Relaxed structures from a DFT study of the reaction SiH2Cl2(g) → SiHCl2* + H* (dissociative adsorption; SiHCl2 goes to the C atom and H to the Si atom) at an atom of a step's edge and the lower terrace's nearest (bare C and bare Si) on otherwise H-covered 4H-SiC(0001) with bilayer steps

They can include metastable forms and reference structures, such as a clean host or a free molecule. Learned potentials proposed many of the starting structures, and made any amorphous part.

A slab (C80Cl2H64Si81), relaxed in r2SCAN+rVV10 with the first 96 atoms held:
227
Lattice="12.2996 0 0 0 21.3035 0 0 0 22.5" pbc="T T F"
H 0 1.775 6
H 3.075 1.775 6
H 6.15 1.775 6
H 9.225 1.775 6
H 1.537 4.438 6
H 4.612 4.438 6
H 7.687 4.438 6
H 10.762 4.438 6
H 0 7.101 6
H 3.075 7.101 6
H 6.15 7.101 6
H 9.225 7.101 6
H 1.537 9.764 6
H 4.612 9.764 6
H 7.687 9.764 6
H 10.762 9.764 6
H 0 12.427 6
H 3.075 12.427 6
H 6.15 12.427 6
H 9.225 12.427 6
H 1.537 15.09 6
H 4.612 15.09 6
H 7.687 15.09 6
H 10.762 15.09 6
H 0 17.753 6
H 3.075 17.753 6
H 6.15 17.753 6
H 9.225 17.753 6
H 1.537 20.416 6
H 4.612 20.416 6
H 7.687 20.416 6
H 10.762 20.416 6
C 0 1.775 7.08
C 3.075 1.775 7.08
C 6.15 1.775 7.08
C 9.225 1.775 7.08
C 1.537 4.438 7.08
C 4.612 4.438 7.08
C 7.687 4.438 7.08
C 10.762 4.438 7.08
C 0 7.101 7.08
C 3.075 7.101 7.08
C 6.15 7.101 7.08
C 9.225 7.101 7.08
C 1.537 9.764 7.08
C 4.612 9.764 7.08
C 7.687 9.764 7.08
C 10.762 9.764 7.08
C 0 12.427 7.08
C 3.075 12.427 7.08
C 6.15 12.427 7.08
C 9.225 12.427 7.08
C 1.537 15.09 7.08
C 4.612 15.09 7.08
C 7.687 15.09 7.08
C 10.762 15.09 7.08
C 0 17.753 7.08
C 3.075 17.753 7.08
C 6.15 17.753 7.08
C 9.225 17.753 7.08
C 1.537 20.416 7.08
C 4.612 20.416 7.08
C 7.687 20.416 7.08
C 10.762 20.416 7.08
Si 0 0 7.707
Si 3.075 0 7.707
Si 6.15 0 7.707
Si 9.225 0 7.707
Si 1.537 2.663 7.707
Si 4.612 2.663 7.707
Si 7.687 2.663 7.707
Si 10.762 2.663 7.707
Si 0 5.326 7.707
Si 3.075 5.326 7.707
Si 6.15 5.326 7.707
Si 9.225 5.326 7.707
Si 1.537 7.989 7.707
Si 4.612 7.989 7.707
Si 7.687 7.989 7.707
Si 10.762 7.989 7.707
Si 0 10.652 7.707
Si 3.075 10.652 7.707
Si 6.15 10.652 7.707
Si 9.225 10.652 7.707
Si 1.537 13.315 7.707
Si 4.612 13.315 7.707
Si 7.687 13.315 7.707
Si 10.762 13.315 7.707
Si 0 15.978 7.707
Si 3.075 15.978 7.707
Si 6.15 15.978 7.707
Si 9.225 15.978 7.707
Si 1.537 18.641 7.707
Si 4.612 18.641 7.707
Si 7.687 18.641 7.707
Si 10.762 18.641 7.707
C 0 0.007 9.546
C 3.075 0.008 9.546
C 6.15 0.008 9.546
C 9.225 0.007 9.546
C 1.537 2.651 9.578
C 4.612 2.652 9.579
C 7.687 2.651 9.578
C 10.762 2.65 9.578
C -0.001 5.298 9.601
C 3.074 5.3 9.602
C 6.15 5.3 9.602
C 9.224 5.299 9.601
C 1.536 7.968 9.603
C 4.613 7.965 9.597
C 7.687 7.971 9.604
C 10.761 7.969 9.602
C -0.001 10.645 9.609
C 3.071 10.629 9.599
C 6.15 10.647 9.607
C 9.224 10.645 9.608
C 1.537 13.32 9.606
C 4.619 13.323 9.606
C 7.689 13.321 9.595
C 10.764 13.321 9.595
C 0.002 15.993 9.601
C 3.076 15.994 9.6
C 6.151 15.995 9.598
C 9.225 15.995 9.6
C 1.538 18.677 9.65
C 4.613 18.677 9.65
C 7.688 18.678 9.649
C 10.763 18.677 9.649
Si 0 1.758 10.172
Si 3.075 1.759 10.172
Si 6.149 1.759 10.172
Si 9.224 1.758 10.172
Si 1.537 4.403 10.231
Si 4.612 4.404 10.232
Si 7.687 4.403 10.231
Si 10.761 4.402 10.23
Si 3.074 7.07 10.238
Si 6.149 7.07 10.238
Si 9.224 7.068 10.235
Si 12.298 7.066 10.235
Si 1.532 9.74 10.247
Si 7.686 9.746 10.245
Si 10.76 9.744 10.245
Si 4.612 9.754 10.238
Si 3.081 12.408 10.177
Si 6.157 12.426 10.213
Si 9.226 12.429 10.206
Si 12.296 12.426 10.213
Si 1.54 15.103 10.22
Si 4.614 15.108 10.218
Si 7.688 15.101 10.215
Si 10.763 15.101 10.215
Si 0 17.772 10.245
Si 3.075 17.773 10.245
Si 6.151 17.773 10.245
Si 9.225 17.772 10.245
Si 1.538 20.498 10.258
Si 4.612 20.499 10.258
Si 7.687 20.498 10.258
Si 10.762 20.498 10.258
H 6.166 12.454 11.705
H 9.226 12.465 11.698
H 12.293 12.462 11.705
H 1.543 15.098 11.711
H 4.62 15.121 11.707
H 7.684 15.091 11.705
H 10.763 15.093 11.705
H 0 17.735 11.737
H 3.076 17.732 11.737
H 6.151 17.734 11.736
H 9.225 17.736 11.736
C -0.001 1.589 12.048
C 3.075 1.591 12.048
C 6.149 1.591 12.048
C 9.224 1.589 12.048
C 1.535 4.296 12.118
C 4.611 4.3 12.119
C 7.687 4.297 12.118
C 10.761 4.296 12.117
C 3.068 6.996 12.126
C 6.152 6.997 12.127
C 9.224 6.995 12.121
C 12.296 6.995 12.122
C 4.603 9.532 12.066
C 1.527 9.645 12.12
C 7.689 9.646 12.121
C 10.759 9.639 12.119
Si 1.537 0.523 12.348
Si 4.612 0.523 12.348
Si 7.686 0.522 12.348
Si 10.762 0.521 12.348
H 1.522 10.661 12.54
H 7.697 10.662 12.54
H 10.76 10.653 12.542
Si 3.074 3.368 12.72
Si 6.148 3.368 12.72
Si 9.224 3.366 12.72
Si 12.298 3.365 12.72
Si 1.532 6.088 12.738
Si 4.61 6.095 12.739
Si 7.689 6.089 12.738
Si 10.76 6.088 12.735
Si 3.063 8.792 12.762
Si 6.149 8.793 12.759
Si 9.223 8.773 12.751
Si 12.295 8.773 12.752
H 3.832 13.119 12.809
H 1.538 21.204 13.699
H 4.612 21.205 13.699
H 7.686 21.205 13.699
H 10.762 21.204 13.699
H 3.073 3.354 14.21
H 6.149 3.354 14.21
H 9.224 3.352 14.21
H 12.298 3.352 14.21
H 1.529 6.094 14.229
H 4.609 6.099 14.23
H 7.693 6.094 14.229
H 10.76 6.095 14.226
H 3.076 8.784 14.25
H 6.137 8.798 14.248
H 9.225 8.772 14.241
H 12.297 8.775 14.242
H 5.255 11.692 14.212
Si 4.211 12.733 14.18
Cl 2.534 11.988 15.088
Cl 4.883 14.388 15.166

A slab (C80Cl2H64Si81), relaxed in r2SCAN+rVV10 with the first 96 atoms held:
227
Lattice="12.2996 0 0 0 21.3035 0 0 0 22.5" pbc="T T F"
H 0 1.775 6
H 3.075 1.775 6
H 6.15 1.775 6
H 9.225 1.775 6
H 1.537 4.438 6
H 4.612 4.438 6
H 7.687 4.438 6
H 10.762 4.438 6
H 0 7.101 6
H 3.075 7.101 6
H 6.15 7.101 6
H 9.225 7.101 6
H 1.537 9.764 6
H 4.612 9.764 6
H 7.687 9.764 6
H 10.762 9.764 6
H 0 12.427 6
H 3.075 12.427 6
H 6.15 12.427 6
H 9.225 12.427 6
H 1.537 15.09 6
H 4.612 15.09 6
H 7.687 15.09 6
H 10.762 15.09 6
H 0 17.753 6
H 3.075 17.753 6
H 6.15 17.753 6
H 9.225 17.753 6
H 1.537 20.416 6
H 4.612 20.416 6
H 7.687 20.416 6
H 10.762 20.416 6
C 0 1.775 7.08
C 3.075 1.775 7.08
C 6.15 1.775 7.08
C 9.225 1.775 7.08
C 1.537 4.438 7.08
C 4.612 4.438 7.08
C 7.687 4.438 7.08
C 10.762 4.438 7.08
C 0 7.101 7.08
C 3.075 7.101 7.08
C 6.15 7.101 7.08
C 9.225 7.101 7.08
C 1.537 9.764 7.08
C 4.612 9.764 7.08
C 7.687 9.764 7.08
C 10.762 9.764 7.08
C 0 12.427 7.08
C 3.075 12.427 7.08
C 6.15 12.427 7.08
C 9.225 12.427 7.08
C 1.537 15.09 7.08
C 4.612 15.09 7.08
C 7.687 15.09 7.08
C 10.762 15.09 7.08
C 0 17.753 7.08
C 3.075 17.753 7.08
C 6.15 17.753 7.08
C 9.225 17.753 7.08
C 1.537 20.416 7.08
C 4.612 20.416 7.08
C 7.687 20.416 7.08
C 10.762 20.416 7.08
Si 0 0 7.707
Si 3.075 0 7.707
Si 6.15 0 7.707
Si 9.225 0 7.707
Si 1.537 2.663 7.707
Si 4.612 2.663 7.707
Si 7.687 2.663 7.707
Si 10.762 2.663 7.707
Si 0 5.326 7.707
Si 3.075 5.326 7.707
Si 6.15 5.326 7.707
Si 9.225 5.326 7.707
Si 1.537 7.989 7.707
Si 4.612 7.989 7.707
Si 7.687 7.989 7.707
Si 10.762 7.989 7.707
Si 0 10.652 7.707
Si 3.075 10.652 7.707
Si 6.15 10.652 7.707
Si 9.225 10.652 7.707
Si 1.537 13.315 7.707
Si 4.612 13.315 7.707
Si 7.687 13.315 7.707
Si 10.762 13.315 7.707
Si 0 15.978 7.707
Si 3.075 15.978 7.707
Si 6.15 15.978 7.707
Si 9.225 15.978 7.707
Si 1.537 18.641 7.707
Si 4.612 18.641 7.707
Si 7.687 18.641 7.707
Si 10.762 18.641 7.707
C 0.001 0.006 9.546
C 3.075 0.005 9.546
C 6.15 0.005 9.546
C 9.224 0.006 9.546
C 1.538 2.65 9.578
C 4.612 2.649 9.578
C 7.686 2.65 9.578
C 10.762 2.648 9.578
C 0 5.295 9.6
C 3.077 5.299 9.597
C 6.147 5.299 9.597
C 9.225 5.295 9.6
C 1.537 7.964 9.598
C 4.612 7.996 9.628
C 7.688 7.964 9.598
C 10.762 7.967 9.603
C 0.001 10.642 9.61
C 3.073 10.644 9.617
C 6.152 10.644 9.617
C 9.224 10.642 9.61
C 1.525 13.328 9.576
C 4.612 13.312 9.617
C 7.7 13.328 9.576
C 10.762 13.32 9.595
C -0.001 15.996 9.6
C 3.075 15.992 9.6
C 6.149 15.992 9.6
C 9.226 15.996 9.6
C 1.538 18.676 9.649
C 4.612 18.676 9.649
C 7.687 18.676 9.649
C 10.762 18.678 9.649
Si 0.001 1.756 10.172
Si 3.075 1.756 10.172
Si 6.15 1.756 10.172
Si 9.224 1.756 10.172
Si 1.539 4.401 10.228
Si 4.612 4.4 10.227
Si 7.686 4.401 10.228
Si 10.762 4.398 10.229
Si -0.001 7.063 10.233
Si 3.077 7.069 10.229
Si 6.148 7.069 10.229
Si 9.225 7.063 10.233
Si 1.535 9.735 10.244
Si 7.69 9.735 10.244
Si 10.762 9.743 10.245
Si -0.001 12.429 10.204
Si 3.043 12.431 10.191
Si 6.181 12.431 10.191
Si 9.226 12.429 10.204
Si 1.535 15.101 10.21
Si 4.612 15.1 10.221
Si 7.69 15.101 10.21
Si 10.762 15.1 10.215
Si -0.001 17.773 10.245
Si 3.075 17.771 10.245
Si 6.15 17.771 10.245
Si 9.225 17.773 10.245
Si 4.612 9.785 10.301
Si 1.538 20.496 10.257
Si 4.612 20.496 10.257
Si 7.687 20.496 10.257
Si 10.762 20.497 10.257
H 0.012 12.468 11.695
H 2.9 12.458 11.665
H 6.324 12.458 11.665
H 9.212 12.467 11.695
H 1.538 15.078 11.701
H 4.613 15.103 11.712
H 7.687 15.078 11.701
H 10.762 15.092 11.705
H 0 17.736 11.737
H 3.075 17.734 11.736
H 6.15 17.734 11.736
H 9.225 17.737 11.737
C 0.001 1.587 12.048
C 3.075 1.586 12.047
C 6.15 1.586 12.047
C 9.224 1.587 12.048
C 1.54 4.293 12.115
C 4.612 4.29 12.114
C 7.685 4.293 12.115
C 10.762 4.289 12.116
C -0.001 6.985 12.12
C 3.081 6.988 12.105
C 6.144 6.988 12.105
C 9.226 6.985 12.12
C 1.537 9.614 12.115
C 7.688 9.614 12.115
C 10.762 9.631 12.12
Si 1.538 0.518 12.347
Si 4.612 0.518 12.347
Si 7.687 0.518 12.347
Si 10.762 0.52 12.347
C 4.613 9.74 12.258
H 1.526 10.627 12.536
H 7.7 10.627 12.535
H 10.762 10.644 12.548
Si 0.001 3.363 12.718
Si 3.075 3.362 12.718
Si 6.149 3.362 12.718
Si 9.224 3.363 12.718
Si 1.541 6.085 12.73
Si 4.612 6.081 12.725
Si 7.684 6.085 12.73
Si 10.762 6.079 12.734
H 4.61 12.603 12.701
Si 3.06 8.744 12.776
Si 6.165 8.744 12.776
Si 9.227 8.76 12.751
Si 12.297 8.76 12.751
Si 4.613 11.298 13.345
H 1.538 21.2 13.698
H 4.612 21.2 13.698
H 7.687 21.201 13.698
H 10.763 21.201 13.697
H 0.003 3.352 14.208
H 3.076 3.351 14.208
H 6.149 3.352 14.208
H 9.221 3.352 14.208
H 1.551 6.097 14.221
H 4.612 6.1 14.216
H 7.674 6.097 14.221
H 10.762 6.087 14.225
H 0 8.767 14.24
H 9.224 8.767 14.24
H 3.032 8.619 14.253
H 6.194 8.62 14.254
Cl 2.991 11.42 14.623
Cl 6.238 11.423 14.619

A slab (C80Cl2H64Si81), relaxed in r2SCAN+rVV10 with the first 96 atoms held:
227
Lattice="12.2996 0 0 0 21.3035 0 0 0 22.5" pbc="T T F"
H 0 1.775 6
H 3.075 1.775 6
H 6.15 1.775 6
H 9.225 1.775 6
H 1.537 4.438 6
H 4.612 4.438 6
H 7.687 4.438 6
H 10.762 4.438 6
H 0 7.101 6
H 3.075 7.101 6
H 6.15 7.101 6
H 9.225 7.101 6
H 1.537 9.764 6
H 4.612 9.764 6
H 7.687 9.764 6
H 10.762 9.764 6
H 0 12.427 6
H 3.075 12.427 6
H 6.15 12.427 6
H 9.225 12.427 6
H 1.537 15.09 6
H 4.612 15.09 6
H 7.687 15.09 6
H 10.762 15.09 6
H 0 17.753 6
H 3.075 17.753 6
H 6.15 17.753 6
H 9.225 17.753 6
H 1.537 20.416 6
H 4.612 20.416 6
H 7.687 20.416 6
H 10.762 20.416 6
C 0 1.775 7.08
C 3.075 1.775 7.08
C 6.15 1.775 7.08
C 9.225 1.775 7.08
C 1.537 4.438 7.08
C 4.612 4.438 7.08
C 7.687 4.438 7.08
C 10.762 4.438 7.08
C 0 7.101 7.08
C 3.075 7.101 7.08
C 6.15 7.101 7.08
C 9.225 7.101 7.08
C 1.537 9.764 7.08
C 4.612 9.764 7.08
C 7.687 9.764 7.08
C 10.762 9.764 7.08
C 0 12.427 7.08
C 3.075 12.427 7.08
C 6.15 12.427 7.08
C 9.225 12.427 7.08
C 1.537 15.09 7.08
C 4.612 15.09 7.08
C 7.687 15.09 7.08
C 10.762 15.09 7.08
C 0 17.753 7.08
C 3.075 17.753 7.08
C 6.15 17.753 7.08
C 9.225 17.753 7.08
C 1.537 20.416 7.08
C 4.612 20.416 7.08
C 7.687 20.416 7.08
C 10.762 20.416 7.08
Si 0 0 7.707
Si 3.075 0 7.707
Si 6.15 0 7.707
Si 9.225 0 7.707
Si 1.537 2.663 7.707
Si 4.612 2.663 7.707
Si 7.687 2.663 7.707
Si 10.762 2.663 7.707
Si 0 5.326 7.707
Si 3.075 5.326 7.707
Si 6.15 5.326 7.707
Si 9.225 5.326 7.707
Si 1.537 7.989 7.707
Si 4.612 7.989 7.707
Si 7.687 7.989 7.707
Si 10.762 7.989 7.707
Si 0 10.652 7.707
Si 3.075 10.652 7.707
Si 6.15 10.652 7.707
Si 9.225 10.652 7.707
Si 1.537 13.315 7.707
Si 4.612 13.315 7.707
Si 7.687 13.315 7.707
Si 10.762 13.315 7.707
Si 0 15.978 7.707
Si 3.075 15.978 7.707
Si 6.15 15.978 7.707
Si 9.225 15.978 7.707
Si 1.537 18.641 7.707
Si 4.612 18.641 7.707
Si 7.687 18.641 7.707
Si 10.762 18.641 7.707
C 0 0.007 9.546
C 3.075 0.007 9.546
C 6.15 0.007 9.546
C 9.225 0.006 9.546
C 1.537 2.651 9.578
C 4.612 2.652 9.578
C 7.687 2.651 9.578
C 10.762 2.651 9.578
C -0.001 5.299 9.6
C 3.073 5.302 9.599
C 6.149 5.302 9.599
C 9.224 5.299 9.6
C 1.536 7.971 9.598
C 4.611 7.974 9.582
C 7.686 7.972 9.599
C 10.761 7.97 9.6
C 3.07 10.635 9.619
C 6.149 10.646 9.6
C 9.224 10.647 9.605
C 12.296 10.644 9.604
C 1.542 13.319 9.627
C 4.619 13.322 9.622
C 7.688 13.323 9.591
C 10.766 13.323 9.593
C 0.002 15.992 9.6
C 3.077 15.995 9.604
C 6.152 15.993 9.598
C 9.226 15.994 9.601
C 1.538 18.677 9.65
C 4.613 18.677 9.65
C 7.688 18.676 9.649
C 10.763 18.676 9.649
Si 3.088 12.403 10.021
Si 0 1.761 10.173
Si 3.075 1.762 10.172
Si 6.149 1.762 10.173
Si 9.223 1.761 10.173
Si 1.539 4.407 10.232
Si 4.611 4.409 10.232
Si 7.683 4.408 10.232
Si 10.76 4.406 10.231
Si -0.001 7.068 10.237
Si 3.084 7.076 10.243
Si 6.14 7.077 10.242
Si 9.219 7.07 10.237
Si 7.682 9.743 10.249
Si 10.754 9.739 10.248
Si 6.173 12.402 10.226
Si 9.224 12.423 10.204
Si 12.28 12.409 10.214
Si 1.537 15.118 10.215
Si 4.619 15.118 10.211
Si 7.691 15.096 10.214
Si 10.761 15.099 10.215
Si 0 17.777 10.245
Si 3.076 17.782 10.245
Si 6.152 17.777 10.244
Si 9.225 17.774 10.246
Si 1.522 9.729 10.254
Si 4.627 9.741 10.315
Si 1.537 20.504 10.261
Si 4.613 20.504 10.261
Si 7.687 20.502 10.261
Si 10.762 20.502 10.261
H 6.177 12.489 11.707
H 9.229 12.475 11.694
H 12.288 12.465 11.701
H 1.525 15.097 11.707
H 4.636 15.103 11.701
H 7.682 15.092 11.705
H 10.77 15.091 11.706
H 0.003 17.727 11.736
H 3.075 17.727 11.737
H 6.148 17.727 11.736
H 9.225 17.733 11.737
C 3.074 1.594 12.048
C 6.148 1.594 12.048
C 9.223 1.592 12.048
C 12.298 1.592 12.048
H 3.1 12.695 12.001
C 1.534 4.299 12.117
C 4.61 4.305 12.116
C 7.685 4.301 12.118
C 10.759 4.299 12.117
C 3.065 7.009 12.124
C 6.149 7.013 12.123
C 9.22 6.999 12.12
C 12.295 6.995 12.12
C 1.528 9.639 12.109
C 10.757 9.638 12.12
C 4.598 9.681 12.103
C 7.68 9.651 12.115
Si 10.761 0.528 12.35
Si 1.537 0.53 12.35
Si 4.611 0.531 12.35
Si 7.685 0.529 12.35
H 1.501 10.656 12.521
H 7.688 10.67 12.529
H 10.758 10.653 12.543
Si 3.075 3.378 12.719
Si 6.146 3.378 12.719
Si 9.22 3.374 12.719
Si 12.298 3.374 12.719
Si 1.543 6.101 12.735
Si 4.609 6.113 12.731
Si 7.672 6.105 12.734
Si 10.757 6.095 12.734
Si 0.001 8.772 12.749
Si 3.125 8.838 12.734
Si 6.083 8.845 12.736
Si 9.207 8.778 12.749
Si 3.143 13.2 13.472
H 3.189 14.664 13.507
H 1.537 21.203 13.697
H 4.611 21.204 13.697
H 7.686 21.203 13.697
H 10.761 21.202 13.697
H 3.073 3.353 14.209
H 6.147 3.354 14.209
H 9.224 3.352 14.209
H 12.295 3.352 14.209
H 1.527 6.094 14.226
H 4.608 6.098 14.223
H 7.689 6.097 14.225
H 10.758 6.098 14.225
H 3.063 8.791 14.227
H 6.137 8.793 14.229
H 9.219 8.781 14.239
H 12.298 8.782 14.239
Cl 4.768 12.409 14.346
Cl 1.434 12.557 14.353

A slab (C80Cl2H64Si81), relaxed in r2SCAN+rVV10 with the first 96 atoms held:
227
Lattice="12.2996 0 0 0 21.3035 0 0 0 22.5" pbc="T T F"
H 0 1.775 6
H 3.075 1.775 6
H 6.15 1.775 6
H 9.225 1.775 6
H 1.537 4.438 6
H 4.612 4.438 6
H 7.687 4.438 6
H 10.762 4.438 6
H 0 7.101 6
H 3.075 7.101 6
H 6.15 7.101 6
H 9.225 7.101 6
H 1.537 9.764 6
H 4.612 9.764 6
H 7.687 9.764 6
H 10.762 9.764 6
H 0 12.427 6
H 3.075 12.427 6
H 6.15 12.427 6
H 9.225 12.427 6
H 1.537 15.09 6
H 4.612 15.09 6
H 7.687 15.09 6
H 10.762 15.09 6
H 0 17.753 6
H 3.075 17.753 6
H 6.15 17.753 6
H 9.225 17.753 6
H 1.537 20.416 6
H 4.612 20.416 6
H 7.687 20.416 6
H 10.762 20.416 6
C 0 1.775 7.08
C 3.075 1.775 7.08
C 6.15 1.775 7.08
C 9.225 1.775 7.08
C 1.537 4.438 7.08
C 4.612 4.438 7.08
C 7.687 4.438 7.08
C 10.762 4.438 7.08
C 0 7.101 7.08
C 3.075 7.101 7.08
C 6.15 7.101 7.08
C 9.225 7.101 7.08
C 1.537 9.764 7.08
C 4.612 9.764 7.08
C 7.687 9.764 7.08
C 10.762 9.764 7.08
C 0 12.427 7.08
C 3.075 12.427 7.08
C 6.15 12.427 7.08
C 9.225 12.427 7.08
C 1.537 15.09 7.08
C 4.612 15.09 7.08
C 7.687 15.09 7.08
C 10.762 15.09 7.08
C 0 17.753 7.08
C 3.075 17.753 7.08
C 6.15 17.753 7.08
C 9.225 17.753 7.08
C 1.537 20.416 7.08
C 4.612 20.416 7.08
C 7.687 20.416 7.08
C 10.762 20.416 7.08
Si 0 0 7.707
Si 3.075 0 7.707
Si 6.15 0 7.707
Si 9.225 0 7.707
Si 1.537 2.663 7.707
Si 4.612 2.663 7.707
Si 7.687 2.663 7.707
Si 10.762 2.663 7.707
Si 0 5.326 7.707
Si 3.075 5.326 7.707
Si 6.15 5.326 7.707
Si 9.225 5.326 7.707
Si 1.537 7.989 7.707
Si 4.612 7.989 7.707
Si 7.687 7.989 7.707
Si 10.762 7.989 7.707
Si 0 10.652 7.707
Si 3.075 10.652 7.707
Si 6.15 10.652 7.707
Si 9.225 10.652 7.707
Si 1.537 13.315 7.707
Si 4.612 13.315 7.707
Si 7.687 13.315 7.707
Si 10.762 13.315 7.707
Si 0 15.978 7.707
Si 3.075 15.978 7.707
Si 6.15 15.978 7.707
Si 9.225 15.978 7.707
Si 1.537 18.641 7.707
Si 4.612 18.641 7.707
Si 7.687 18.641 7.707
Si 10.762 18.641 7.707
C 0 0.005 9.546
C 3.075 0.004 9.546
C 6.15 0.005 9.546
C 9.225 0.006 9.546
C 1.538 2.647 9.578
C 4.612 2.647 9.578
C 7.687 2.648 9.578
C 10.762 2.648 9.578
C 0 5.294 9.6
C 3.075 5.293 9.6
C 6.15 5.294 9.6
C 9.225 5.295 9.601
C 1.539 7.965 9.598
C 4.611 7.965 9.598
C 7.687 7.966 9.602
C 10.762 7.966 9.602
C 0 10.64 9.604
C 6.15 10.64 9.604
C 9.225 10.643 9.609
C 3.075 10.661 9.641
C 1.534 13.325 9.615
C 4.616 13.325 9.615
C 7.691 13.323 9.587
C 10.758 13.323 9.588
C 3.075 15.993 9.61
C 6.162 16.003 9.584
C 9.225 15.996 9.6
C 12.288 16.003 9.584
C 1.537 18.676 9.65
C 4.613 18.676 9.65
C 7.689 18.679 9.649
C 10.761 18.679 9.649
Si 0 1.755 10.172
Si 3.075 1.754 10.172
Si 6.15 1.755 10.172
Si 9.225 1.756 10.172
Si 1.537 4.398 10.23
Si 4.612 4.398 10.23
Si 7.687 4.398 10.23
Si 10.762 4.398 10.23
Si 0 7.063 10.233
Si 3.075 7.061 10.233
Si 6.15 7.063 10.233
Si 9.225 7.064 10.235
Si 1.534 9.737 10.246
Si 4.616 9.737 10.246
Si 7.687 9.741 10.245
Si 10.762 9.742 10.245
Si 6.165 12.423 10.201
Si 9.225 12.428 10.204
Si 12.285 12.423 10.201
Si 1.513 15.118 10.201
Si 4.636 15.117 10.202
Si 7.689 15.101 10.21
Si 10.761 15.101 10.21
Si 3.075 17.774 10.248
Si 6.153 17.774 10.241
Si 9.225 17.773 10.245
Si 12.296 17.774 10.241
Si 3.075 12.452 10.28
Si 1.537 20.496 10.258
Si 4.613 20.496 10.258
Si 7.688 20.497 10.257
Si 10.762 20.497 10.257
H 6.205 12.446 11.682
H 12.247 12.447 11.683
H 9.224 12.469 11.695
H 4.728 15.15 11.682
H 7.676 15.092 11.7
H 10.773 15.093 11.7
H 1.421 15.152 11.681
H 3.075 17.738 11.74
H 6.152 17.725 11.732
H 9.225 17.737 11.737
H 12.297 17.725 11.732
C 0 1.584 12.048
C 3.075 1.583 12.048
C 6.15 1.584 12.048
C 9.225 1.584 12.048
C 1.537 4.287 12.116
C 4.613 4.287 12.116
C 7.688 4.288 12.117
C 10.761 4.288 12.117
C 3.075 6.979 12.119
C 6.152 6.98 12.119
C 9.225 6.989 12.121
C 12.297 6.98 12.119
C 1.535 9.604 12.108
C 4.615 9.604 12.108
C 7.685 9.631 12.12
C 10.764 9.63 12.12
Si 1.537 0.516 12.347
Si 4.613 0.516 12.347
Si 7.687 0.516 12.347
Si 10.762 0.516 12.347
H 1.509 10.607 12.545
H 4.641 10.608 12.546
H 7.677 10.643 12.548
H 10.772 10.643 12.548
Si -0.001 3.359 12.719
Si 3.075 3.359 12.719
Si 6.15 3.359 12.719
Si 9.225 3.359 12.719
Si 1.537 6.077 12.733
Si 4.613 6.077 12.733
Si 7.689 6.079 12.734
Si 10.761 6.079 12.734
Si 3.075 8.754 12.747
Si 6.151 8.754 12.749
Si 12.298 8.754 12.749
Si 3.076 13.057 12.734
Si 9.225 8.767 12.751
H 3.068 14.521 12.827
H 1.537 21.197 13.697
H 4.613 21.197 13.697
H 7.687 21.197 13.697
H 10.762 21.197 13.697
Cl 1.454 12.549 13.921
Cl 4.707 12.564 13.915
H -0.001 3.347 14.209
H 3.075 3.347 14.209
H 6.15 3.347 14.209
H 9.225 3.346 14.209
H 1.536 6.086 14.224
H 4.614 6.087 14.224
H 7.688 6.087 14.225
H 10.761 6.087 14.225
H 0.002 8.762 14.239
H 3.075 8.769 14.237
H 6.148 8.761 14.239
H 9.225 8.77 14.241
